Relaxed structures from a DFT study of interstitial H in amorphous In-Ga-Zn oxide (In:Ga:Zn = 1:1:2)

They can include metastable forms and reference structures, such as a clean host or a free molecule. Learned potentials proposed many of the starting structures, and made any amorphous part.

A periodic cell (Ga18HIn18O90Zn36, charge -1), relaxed in r2SCAN:
163
Lattice="12.801 0 0 0 12.801 0 0 0 12.801" pbc="T T T"
O 10.507 6.289 0.12
In 4.091 8.576 0.098
O 1.892 3.627 0.174
Zn 1.386 7.292 0.273
O 3.475 0.503 0.366
O 8.642 11.575 0.386
O 8.668 2.017 0.637
Zn 3.433 4.759 0.569
O 10.317 8.955 0.606
O 5.42 10.27 0.592
O 6.007 2.434 0.673
O 2.179 9.185 0.819
Zn 0.437 2.552 0.937
O 7.453 4.908 0.969
Zn 11.702 5.237 1.219
O 10.986 0.267 1.302
Zn 5.078 0.924 1.361
O 0.159 11.051 1.396
O 11.639 3.42 1.484
Ga 7.484 3.167 1.626
O 0.377 6.43 1.589
Zn 9.574 7.413 1.628
O 7.658 7.739 1.664
Zn 11.338 9.951 1.801
Ga 2.549 0.558 1.968
O 0.813 0.991 2.039
O 4.848 7.894 1.978
In 10.247 2.024 2.111
O 4.615 4.792 2.134
Zn 6.322 9.603 2.152
In 6.253 6.205 2.282
Zn 8.95 11.693 2.254
O 2.974 11.641 2.575
Ga 12.299 12.545 2.607
O 3.688 1.812 2.704
In 1.579 10.079 2.763
O 8.901 3.386 2.864
O 10.674 6.377 2.898
O 5.692 12.674 2.898
O 7.9 10.238 2.991
Ga 12.423 7.061 3.135
O 12.496 8.919 3.113
O 10.729 11.295 3.224
Ga 4.428 3.348 3.256
O 8.481 0.503 3.38
O 6.282 2.792 3.641
Ga 4.251 8.358 3.686
O 11.383 1.107 3.804
Ga 4.394 11.625 3.77
O 7.573 5.646 3.945
O 5.175 9.952 3.859
Ga 6.759 0.936 3.959
In 9.684 4.879 4.081
O 2.499 8.676 4.096
O 0.517 11.6 4.072
O 5.091 6.921 4.425
O 11.634 3.942 4.626
O 0.4 6.422 4.641
Ga 8.233 9.834 4.673
O 3.573 3.984 4.791
O 9.978 9.101 4.783
In 11.839 10.173 4.794
Ga 12.323 2.263 4.899
In 9.923 12.718 4.854
O 1.309 1.776 5.037
Zn 7.051 3.996 5.087
Zn 6.804 6.801 5.31
O 3.492 12.164 5.276
Zn 1.599 12.588 5.439
Zn 4.306 5.568 5.625
O 6.209 0.58 5.704
O 8.823 3.784 5.822
O 10.17 6.219 5.821
In 1.537 7.712 5.78
O 8.285 11.249 5.848
Ga 2.432 2.985 5.862
O 7.705 8.402 5.877
In 12.266 5.256 6.137
Ga 9.611 7.903 6.085
O 0.181 9.194 6.21
O 11.028 11.516 6.211
O 9.004 0.944 6.356
O 6.13 5.28 6.458
Zn 4.413 0.384 6.573
O 11.705 1.783 6.578
O 3.106 6.642 6.696
Ga 7.546 12.763 6.788
O 1.221 3.979 6.91
O 3.634 2.18 6.985
Zn 9.886 2.507 6.999
Zn 9.357 5.045 7.188
Zn 9.64 10.581 7.408
O 1.039 12.235 7.404
O 0.367 6.658 7.462
Zn 11.854 12.781 7.511
Zn 7.018 9.304 7.631
Zn 0.861 10.362 7.561
O 11.154 4.353 7.733
O 10.089 8.521 7.738
Zn 12.678 2.833 7.998
Zn 3.748 7.861 8.027
Zn 1.852 5.415 8.164
O 2.462 9.429 8.235
H 8.087 10.344 8.21
Zn 6.558 5.879 8.264
Zn 11.927 7.888 8.254
O 5.146 9.27 8.305
O 4.362 12.695 8.439
O 7.447 12.738 8.591
O 8.397 5.352 8.755
O 7.257 7.748 8.765
O 10.489 11.635 8.836
O 9.563 2.18 8.938
In 3.768 2.224 9.006
O 12.386 1.089 9.089
O 12.662 9.518 9.126
In 3.805 10.784 9.193
Zn 9.193 0.265 9.349
O 2.524 6.763 9.428
Zn 1.137 12.799 9.433
O 2.841 4.112 9.649
Zn 11.401 5.059 9.622
O 5.182 6.228 9.642
In 9.125 7.473 9.6
Zn 8.564 3.622 9.694
Zn 5.979 0.204 9.801
O 12.783 3.723 9.812
O 11.144 6.903 9.876
In 1.673 8.549 10.042
Ga 11.292 10.45 9.995
O 5.395 2.038 10.231
In 5.752 8.36 10.185
O 2.416 1.276 10.273
In 11.187 2.23 10.477
Ga 3.587 5.639 10.59
O 1.954 11.35 10.62
O 10.064 9.216 10.665
O 3.688 9.036 10.789
O 4.876 11.607 10.814
O 10.18 4.055 10.9
In 1.478 3.003 11.069
O 9.899 0.597 11.204
O 7.334 3.955 11.151
Zn 6.312 5.701 11.339
O 7.237 9.67 11.337
O 8.16 6.748 11.358
Zn 3.292 12.662 11.445
O 11.987 11.229 11.495
O 6.905 0.063 11.688
Ga 5.818 3.003 11.721
O 0.382 8.39 11.715
O 4.684 4.495 11.79
Zn 11.221 7.809 11.799
O 12.66 1.735 11.941
Ga 6.256 11.142 12.022
O 5.664 7.422 12.087
Zn 9.208 10.083 12.165
Zn 11.598 0.099 12.323
In 8.975 5.017 12.291
O 2.953 6.449 12.28
In 0.93 10.439 12.329
Ga 8.52 0.484 12.441
Zn 7.409 8.105 12.62

A periodic cell (Ga18HIn18O90Zn36, charge -1), relaxed in HSE06:
163
Lattice="12.801 0 0 0 12.801 0 0 0 12.801" pbc="T T T"
O 10.513 6.284 0.104
In 4.104 8.588 0.101
O 1.898 3.621 0.156
Zn 1.402 7.298 0.277
O 3.494 0.494 0.384
O 8.682 11.58 0.399
O 8.738 2.008 0.588
Zn 3.444 4.743 0.574
O 10.315 8.949 0.608
O 5.439 10.256 0.587
O 6.065 2.426 0.66
O 2.194 9.194 0.811
Zn 0.45 2.549 0.933
O 7.501 4.922 0.932
Zn 11.704 5.243 1.219
O 11.018 0.282 1.298
Zn 5.075 0.97 1.392
O 0.165 11.041 1.389
Ga 7.57 3.172 1.512
O 11.661 3.427 1.497
O 0.368 6.449 1.586
Zn 9.571 7.399 1.616
O 7.651 7.712 1.66
Zn 11.329 9.963 1.802
Ga 2.556 0.561 1.973
O 0.823 0.987 2.037
O 4.853 7.877 1.971
In 10.282 2.031 2.094
O 4.642 4.771 2.146
Zn 6.3 9.593 2.172
In 6.264 6.182 2.276
Zn 8.897 11.69 2.28
O 2.955 11.646 2.593
Ga 12.304 12.548 2.603
O 3.672 1.852 2.682
O 8.887 3.353 2.84
In 1.569 10.08 2.753
O 10.662 6.355 2.891
O 5.66 12.697 2.931
O 7.886 10.207 3.009
Ga 12.402 7.066 3.126
O 12.483 8.922 3.114
O 10.711 11.302 3.219
Ga 4.431 3.353 3.308
O 8.44 0.482 3.413
Ga 4.234 8.346 3.667
O 11.371 1.114 3.8
O 6.21 2.769 3.803
Ga 4.375 11.627 3.784
O 7.563 5.625 3.938
O 5.135 9.948 3.85
Ga 6.729 0.938 4.011
In 9.66 4.857 4.072
O 2.482 8.659 4.056
O 0.505 11.604 4.056
O 5.077 6.928 4.425
O 11.613 3.94 4.63
O 0.375 6.422 4.628
Ga 8.252 9.824 4.683
O 3.538 4.002 4.813
O 9.992 9.102 4.798
In 11.837 10.187 4.784
In 9.917 12.726 4.843
Ga 12.308 2.266 4.9
O 1.292 1.787 5.055
Zn 7.027 3.993 5.136
Zn 6.794 6.797 5.289
O 3.477 12.168 5.287
Zn 1.587 12.591 5.436
Zn 4.288 5.59 5.634
O 6.195 0.515 5.743
In 1.516 7.711 5.741
O 8.819 3.78 5.82
O 10.157 6.213 5.8
Ga 2.416 2.99 5.882
O 7.717 8.385 5.87
O 8.288 11.219 5.868
In 12.253 5.258 6.122
Ga 9.615 7.894 6.081
O 0.224 9.228 6.169
O 11.028 11.531 6.185
O 8.985 0.924 6.345
O 6.114 5.303 6.468
Zn 4.398 0.374 6.6
O 11.689 1.787 6.573
O 3.083 6.686 6.681
Ga 7.551 12.726 6.801
O 1.208 3.992 6.913
O 3.608 2.178 7.012
Zn 9.865 2.486 6.986
Zn 9.369 5.043 7.178
O 0.346 6.669 7.432
Zn 9.662 10.574 7.398
O 1.03 12.229 7.412
Zn 11.863 12.788 7.504
Zn 7.02 9.295 7.626
Zn 0.874 10.35 7.567
O 11.161 4.368 7.726
O 10.091 8.508 7.731
Zn 12.66 2.848 7.994
Zn 3.727 7.89 8.022
Zn 1.832 5.446 8.153
H 8.092 10.338 8.227
Zn 6.562 5.88 8.273
Zn 11.922 7.875 8.279
O 5.15 9.269 8.326
O 2.475 9.459 8.276
O 4.353 12.682 8.464
O 7.462 12.717 8.601
O 8.399 5.35 8.74
O 7.256 7.749 8.776
O 10.518 11.625 8.823
O 9.569 2.176 8.931
In 3.769 2.246 9.022
O 12.395 1.106 9.085
O 12.673 9.502 9.131
In 3.822 10.786 9.223
Zn 9.213 0.255 9.337
Zn 1.157 0.016 9.423
O 2.517 6.772 9.429
Zn 11.388 5.056 9.618
O 5.177 6.225 9.649
In 9.123 7.503 9.596
Zn 8.566 3.622 9.678
O 2.841 4.119 9.66
Zn 5.988 0.202 9.802
O 12.78 3.732 9.819
O 11.121 6.9 9.881
Ga 11.311 10.449 9.992
In 1.693 8.557 10.057
O 5.398 2.041 10.227
In 5.753 8.35 10.185
O 2.421 1.299 10.276
In 11.192 2.228 10.467
Ga 3.581 5.643 10.593
O 10.074 9.225 10.657
O 1.961 11.365 10.651
O 3.697 9.036 10.802
O 4.884 11.613 10.829
O 10.178 4.042 10.889
In 1.468 3.013 11.061
O 7.337 3.958 11.139
O 9.925 0.586 11.184
Zn 6.304 5.699 11.335
O 8.156 6.763 11.337
O 7.244 9.662 11.348
O 12.001 11.222 11.492
Zn 3.298 12.682 11.454
O 6.941 0.037 11.681
Ga 5.828 3.008 11.71
O 0.401 8.398 11.711
O 4.692 4.486 11.793
Zn 11.227 7.82 11.798
O 12.657 1.75 11.928
Ga 6.264 11.134 12.018
O 5.651 7.424 12.074
In 8.989 5.054 12.234
Zn 9.215 10.079 12.169
Zn 11.616 0.101 12.313
O 2.954 6.434 12.277
In 0.937 10.439 12.33
Ga 8.554 0.462 12.423
Zn 7.39 8.093 12.622

A periodic cell (Ga18HIn18O90Zn36, charge -1), relaxed in r2SCAN:
163
Lattice="12.801 0 0 0 12.801 0 0 0 12.801" pbc="T T T"
O 1.953 3.626 0.149
O 10.522 6.325 0.089
In 4.113 8.597 0.097
Zn 1.428 7.293 0.264
O 3.534 0.577 0.361
O 8.674 11.591 0.425
O 8.779 2.06 0.546
Zn 3.492 4.763 0.566
O 10.291 8.963 0.605
O 5.463 10.262 0.626
O 6.101 2.476 0.659
O 2.189 9.193 0.826
Zn 0.489 2.568 0.899
O 7.55 4.982 0.941
Zn 11.715 5.269 1.179
O 11.016 0.256 1.286
Zn 5.121 1.008 1.39
O 11.685 3.448 1.407
O 0.167 11.032 1.391
Ga 7.614 3.22 1.498
O 0.402 6.435 1.566
Zn 9.569 7.413 1.632
O 7.651 7.813 1.708
Zn 11.345 9.954 1.764
Ga 2.573 0.602 1.943
O 4.815 7.812 1.919
O 0.827 0.999 2
In 10.327 2.053 2.045
O 4.694 4.714 2.109
Zn 6.375 9.637 2.203
In 6.257 6.197 2.312
Zn 8.942 11.699 2.299
O 2.931 11.681 2.546
Ga 12.34 12.524 2.576
O 3.696 1.846 2.703
O 8.92 3.344 2.845
In 1.586 10.072 2.776
O 10.696 6.351 2.858
O 5.683 12.719 2.923
Ga 12.454 7.022 3.13
O 12.451 8.888 3.111
O 7.826 10.423 3.189
O 10.719 11.275 3.221
Ga 4.462 3.348 3.321
O 8.478 0.504 3.462
Ga 4.25 8.288 3.636
O 11.441 1.125 3.737
O 5.05 9.945 3.694
Ga 4.364 11.637 3.723
O 6.219 2.745 3.893
O 7.627 5.617 3.95
Ga 6.747 0.914 4.058
In 9.723 4.851 4.071
O 2.499 8.653 4.079
O 0.486 11.56 4.067
O 5.065 6.779 4.286
O 11.697 3.911 4.567
O 0.505 6.386 4.595
In 10.022 0.023 4.812
O 3.523 4.002 4.793
Ga 8.02 9.811 4.835
In 11.748 10.095 4.756
Ga 12.364 2.251 4.882
O 9.757 9.071 4.982
O 1.323 1.73 5.063
Zn 7.05 4.018 5.163
Zn 6.81 6.806 5.274
O 3.477 12.136 5.26
Zn 1.586 12.538 5.419
O 6.797 8.679 5.544
Zn 4.304 5.567 5.626
O 10.458 6.144 5.74
O 6.237 0.334 5.766
O 8.855 3.747 5.843
In 1.554 7.719 5.77
Ga 2.461 2.944 5.865
In 12.373 5.213 6.091
O 11.002 11.511 6.127
Ga 9.587 7.687 6.152
O 0.136 9.173 6.19
O 8.979 0.715 6.427
O 11.619 1.726 6.505
O 6.106 5.285 6.469
H 8.229 6.938 6.502
Zn 4.407 0.304 6.589
O 8.011 10.764 6.555
O 3.141 6.679 6.693
O 1.248 3.927 6.922
Ga 7.519 12.568 6.937
O 3.689 2.142 6.96
Zn 9.79 2.402 6.972
Zn 9.481 5.043 7.154
Zn 6.729 9.301 7.347
Zn 9.835 10.462 7.345
O 0.425 6.642 7.447
O 1.008 12.219 7.396
Zn 0.852 10.339 7.537
Zn 11.842 12.758 7.485
O 11.233 4.331 7.728
O 10.133 8.515 7.736
Zn 12.638 2.818 7.966
Zn 3.748 7.88 8.054
Zn 1.896 5.399 8.156
Zn 6.624 6 8.203
Zn 11.974 7.867 8.227
O 2.439 9.436 8.244
O 5.083 9.349 8.375
O 4.364 12.696 8.474
O 8.453 5.438 8.7
O 7.305 7.989 8.696
O 7.465 12.562 8.742
O 10.497 11.584 8.799
O 9.525 2.167 8.916
O 12.357 1.099 9.047
In 3.81 2.224 8.981
O 12.672 9.507 9.121
In 3.745 10.812 9.268
Zn 1.129 0.035 9.419
Zn 9.225 0.236 9.358
O 2.549 6.762 9.425
In 9.147 7.528 9.548
Zn 8.591 3.684 9.625
O 2.904 4.13 9.62
Zn 11.466 5.085 9.59
O 5.235 6.314 9.591
O 0.014 3.724 9.804
Zn 5.981 0.202 9.868
O 11.168 6.918 9.858
In 1.667 8.524 10.041
Ga 11.322 10.446 9.999
O 2.426 1.307 10.238
O 5.427 2.053 10.231
In 5.813 8.454 10.177
In 11.198 2.248 10.466
Ga 3.639 5.669 10.57
O 1.959 11.416 10.63
O 10.077 9.238 10.665
O 10.205 4.08 10.836
O 3.649 9.067 10.815
O 4.873 11.627 10.871
In 1.519 3.039 11.042
O 7.369 4.006 11.104
O 9.941 0.577 11.186
Zn 6.343 5.759 11.278
O 8.17 6.821 11.31
O 7.268 9.731 11.367
O 12.025 11.231 11.487
Zn 3.297 12.728 11.456
Ga 5.868 3.041 11.698
O 0.392 8.394 11.721
O 6.909 0.1 11.763
O 4.743 4.535 11.762
Zn 11.232 7.832 11.778
O 12.689 1.739 11.907
O 5.686 7.474 12.038
Ga 6.262 11.178 12.075
In 9.011 5.084 12.202
Zn 9.201 10.097 12.167
Zn 11.645 0.105 12.307
O 2.983 6.44 12.264
In 0.969 10.438 12.325
Ga 8.566 0.477 12.437
Zn 7.409 8.129 12.645

A periodic cell (Ga18HIn18O90Zn36, charge -1), relaxed in HSE06:
163
Lattice="12.801 0 0 0 12.801 0 0 0 12.801" pbc="T T T"
O 1.959 3.612 0.128
O 10.513 6.313 0.078
In 4.123 8.617 0.098
Zn 1.439 7.302 0.264
O 3.545 0.549 0.382
O 8.713 11.594 0.437
O 8.803 2.04 0.547
Zn 3.494 4.753 0.557
O 10.292 8.954 0.606
O 5.482 10.25 0.622
O 6.129 2.465 0.653
O 2.2 9.205 0.812
Zn 0.502 2.56 0.893
O 7.572 4.972 0.932
Zn 11.716 5.276 1.176
O 11.047 0.274 1.283
Zn 5.119 1.025 1.409
O 11.709 3.455 1.412
O 0.172 11.025 1.381
Ga 7.648 3.212 1.47
O 0.392 6.455 1.559
Zn 9.564 7.4 1.621
O 7.64 7.785 1.699
Zn 11.337 9.964 1.766
O 4.817 7.806 1.906
Ga 2.583 0.595 1.954
O 0.842 0.995 2.001
In 10.358 2.065 2.026
O 4.7 4.705 2.114
Zn 6.364 9.616 2.217
In 6.256 6.181 2.308
Zn 8.906 11.695 2.322
O 2.922 11.678 2.571
Ga 12.348 12.53 2.571
O 3.692 1.862 2.695
O 8.936 3.33 2.832
In 1.577 10.073 2.761
O 10.69 6.34 2.853
O 5.662 12.725 2.952
Ga 12.438 7.029 3.121
O 12.438 8.892 3.114
O 7.822 10.389 3.2
O 10.712 11.283 3.216
Ga 4.46 3.35 3.339
O 8.45 0.478 3.497
Ga 4.235 8.279 3.614
O 11.436 1.133 3.736
O 5.032 9.933 3.7
Ga 4.356 11.627 3.741
O 6.196 2.735 3.941
O 7.623 5.605 3.941
O 2.483 8.641 4.039
Ga 6.728 0.911 4.086
In 9.717 4.841 4.067
O 0.483 11.566 4.051
O 5.059 6.781 4.266
O 11.69 3.912 4.576
O 0.484 6.387 4.583
In 11.755 10.114 4.745
In 10.025 0.031 4.803
O 3.522 3.999 4.81
Ga 12.359 2.255 4.883
Ga 8.027 9.807 4.851
O 9.766 9.086 5.005
O 1.316 1.741 5.076
Zn 7.046 4.022 5.176
Zn 6.802 6.803 5.257
O 3.478 12.136 5.275
Zn 1.586 12.541 5.417
Zn 4.294 5.587 5.621
O 6.815 8.669 5.557
O 10.451 6.145 5.722
In 1.535 7.72 5.731
O 6.236 0.336 5.796
O 8.854 3.747 5.84
Ga 2.454 2.949 5.88
In 12.361 5.22 6.083
O 0.176 9.205 6.15
O 11.002 11.52 6.108
Ga 9.598 7.688 6.153
O 8.987 0.704 6.42
O 11.617 1.732 6.502
O 6.096 5.302 6.468
H 8.243 6.936 6.525
Zn 4.403 0.307 6.612
O 8.008 10.763 6.561
O 3.127 6.725 6.663
O 1.24 3.943 6.918
Ga 7.531 12.567 6.941
O 3.664 2.143 6.991
Zn 9.784 2.394 6.966
Zn 9.476 5.05 7.14
Zn 9.849 10.461 7.329
O 0.41 6.654 7.423
Zn 6.728 9.299 7.354
O 0.998 12.211 7.401
Zn 0.86 10.327 7.544
Zn 11.848 12.768 7.48
O 11.229 4.348 7.721
O 10.137 8.508 7.738
Zn 12.624 2.833 7.964
Zn 3.724 7.908 8.041
Zn 1.874 5.421 8.15
Zn 6.63 5.998 8.205
Zn 11.967 7.85 8.259
O 2.449 9.465 8.282
O 5.086 9.345 8.391
O 4.357 12.684 8.493
O 8.455 5.432 8.697
O 7.307 7.989 8.707
O 7.474 12.574 8.741
O 10.513 11.575 8.792
O 9.534 2.168 8.913
O 12.362 1.113 9.046
In 3.81 2.245 9
O 12.679 9.491 9.125
In 3.758 10.814 9.293
Zn 1.144 0.048 9.408
Zn 9.24 0.233 9.352
O 2.548 6.774 9.415
Zn 8.592 3.679 9.625
O 2.897 4.138 9.626
Zn 11.436 5.072 9.594
O 5.234 6.306 9.593
In 9.142 7.535 9.55
O 0.006 3.731 9.809
Zn 5.986 0.203 9.869
O 11.145 6.909 9.867
Ga 11.331 10.438 9.995
In 1.686 8.531 10.054
O 2.428 1.325 10.24
O 5.423 2.054 10.236
In 5.81 8.438 10.172
In 11.2 2.245 10.46
Ga 3.633 5.672 10.567
O 10.081 9.239 10.658
O 1.966 11.425 10.654
O 10.197 4.062 10.846
O 3.655 9.069 10.825
O 4.88 11.631 10.88
In 1.504 3.045 11.033
O 7.368 4.002 11.103
O 9.95 0.579 11.18
Zn 6.333 5.752 11.27
O 8.161 6.817 11.299
O 7.27 9.719 11.372
O 12.033 11.225 11.478
Zn 3.3 12.745 11.461
Ga 5.873 3.044 11.7
O 0.404 8.402 11.712
O 6.938 0.072 11.758
O 4.746 4.529 11.758
Zn 11.23 7.836 11.782
O 12.684 1.748 11.895
O 5.667 7.475 12.022
Ga 6.267 11.166 12.066
In 9.005 5.096 12.18
Zn 9.204 10.092 12.17
Zn 11.651 0.104 12.296
O 2.973 6.424 12.25
In 0.969 10.439 12.32
Ga 8.585 0.463 12.436
Zn 7.386 8.113 12.641

A periodic cell (Ga18HIn18O90Zn36, charge -1), relaxed in r2SCAN:
163
Lattice="12.801 0 0 0 12.801 0 0 0 12.801" pbc="T T T"
O 1.971 3.652 0.128
O 10.452 6.334 0.092
In 4.047 8.566 0.113
Zn 1.382 7.27 0.317
O 3.532 0.616 0.422
O 8.836 2.099 0.465
O 8.685 11.631 0.479
O 6.116 2.473 0.639
Zn 3.495 4.78 0.577
O 10.276 8.988 0.652
O 5.481 10.213 0.674
Zn 0.548 2.568 0.897
O 7.563 4.952 0.952
O 2.168 9.043 1.019
O 11.077 0.276 1.205
Zn 11.659 5.282 1.164
O 0.265 11.047 1.344
Zn 5.132 1.02 1.427
O 11.756 3.471 1.428
Ga 7.648 3.183 1.462
O 0.356 6.392 1.615
Zn 9.523 7.433 1.623
O 7.59 7.772 1.647
Zn 11.445 9.971 1.715
O 4.826 7.762 1.915
Ga 2.601 0.547 2.006
O 0.871 1.006 2.007
In 10.389 2.063 1.964
O 4.675 4.671 2.134
Zn 6.397 9.535 2.216
In 6.256 6.126 2.28
Zn 8.996 11.69 2.336
Ga 12.366 12.529 2.519
O 3.016 11.618 2.57
O 3.723 1.778 2.794
O 8.927 3.258 2.829
In 1.618 10.048 2.796
O 10.623 6.378 2.89
O 5.717 12.656 2.923
Ga 12.392 7.054 3.132
O 12.499 8.914 3.102
O 7.892 10.311 3.151
O 10.802 11.334 3.193
Ga 4.453 3.31 3.362
O 8.471 0.43 3.533
Ga 4.234 8.247 3.617
O 11.459 1.165 3.681
O 5.162 9.85 3.838
Ga 4.432 11.562 3.763
O 6.196 2.675 3.931
O 7.58 5.509 3.916
In 9.666 4.804 4.038
O 0.568 11.612 4.037
Ga 6.739 0.854 4.092
O 2.533 8.636 4.16
O 5.058 6.771 4.321
O 11.641 3.938 4.58
O 0.357 6.454 4.658
In 10.085 0.09 4.833
O 3.518 3.978 4.825
Ga 8.308 9.77 4.756
In 11.923 10.189 4.76
Ga 12.355 2.28 4.856
O 10.069 9.147 4.853
O 1.308 1.737 5.052
Zn 7.019 3.929 5.173
Zn 6.745 6.691 5.236
O 3.514 12.043 5.298
Zn 1.638 12.561 5.422
Zn 4.268 5.554 5.667
O 7.842 8.157 5.68
O 6.204 0.264 5.793
O 8.819 3.661 5.832
O 10.196 6.12 5.788
In 1.553 7.676 5.821
Ga 2.437 2.931 5.892
Ga 9.689 7.807 6.018
In 12.265 5.232 6.115
O 11.033 11.53 6.126
O 0.264 9.239 6.223
H 4.57 9.239 6.312
O 11.56 1.691 6.439
O 8.009 10.672 6.447
O 8.974 0.622 6.478
O 6.114 5.244 6.462
Zn 4.376 0.202 6.689
O 3.007 6.484 6.766
O 1.169 3.903 6.901
O 5.076 8.645 6.882
Ga 7.494 12.492 6.938
O 3.635 2.072 6.981
Zn 9.749 2.34 6.99
Zn 9.365 4.956 7.168
Zn 6.886 9.181 7.187
Zn 9.878 10.502 7.348
O 1.039 12.226 7.372
O 0.326 6.632 7.472
Zn 11.876 12.749 7.479
Zn 1.059 10.337 7.596
O 11.151 4.311 7.715
O 10.068 8.527 7.677
Zn 12.59 2.828 7.942
Zn 1.844 5.358 8.15
Zn 6.55 5.997 8.208
Zn 3.835 7.642 8.161
Zn 11.91 7.898 8.218
O 2.587 9.336 8.358
O 4.375 12.631 8.569
O 8.383 5.483 8.681
O 7.272 8.027 8.668
O 7.452 12.441 8.744
O 10.524 11.581 8.814
O 9.465 2.152 8.931
O 12.339 1.147 9.004
In 3.85 2.266 8.991
O 12.668 9.513 9.086
Zn 1.164 0.144 9.348
Zn 9.195 0.202 9.363
O 5.06 6.328 9.416
O 2.425 6.705 9.497
Zn 8.546 3.687 9.615
O 2.894 4.141 9.606
Zn 11.411 5.107 9.571
In 9.111 7.568 9.552
In 3.712 10.757 9.56
O 12.768 3.768 9.783
O 11.107 6.937 9.832
Zn 5.967 0.167 9.901
In 1.483 8.413 10.035
In 5.874 8.934 10.032
Ga 11.353 10.457 10.034
O 2.424 1.429 10.222
O 5.471 2.077 10.23
In 11.171 2.261 10.466
Ga 3.584 5.668 10.588
O 1.935 11.643 10.568
O 10.075 9.258 10.667
O 10.154 4.095 10.815
In 1.481 3.113 11.018
O 7.315 4.117 11.043
Zn 6.263 5.927 11.092
O 4.824 11.744 11.085
O 10.004 0.531 11.157
O 8.094 6.868 11.288
O 2.923 9.368 11.258
O 7.35 9.853 11.45
Zn 3.224 0.092 11.486
O 12.123 11.154 11.519
O 6.986 0.119 11.736
Ga 5.875 3.107 11.689
O 4.767 4.619 11.752
O 5.577 7.684 11.767
Zn 11.185 7.859 11.822
O 0.292 8.325 11.792
O 12.691 1.782 11.887
Zn 11.775 0.067 12.25
In 8.938 5.127 12.16
Zn 9.22 10.127 12.21
Ga 6.272 11.251 12.192
O 2.977 6.45 12.306
In 1.167 10.356 12.28
Ga 8.64 0.475 12.421
Zn 7.283 8.184 12.595
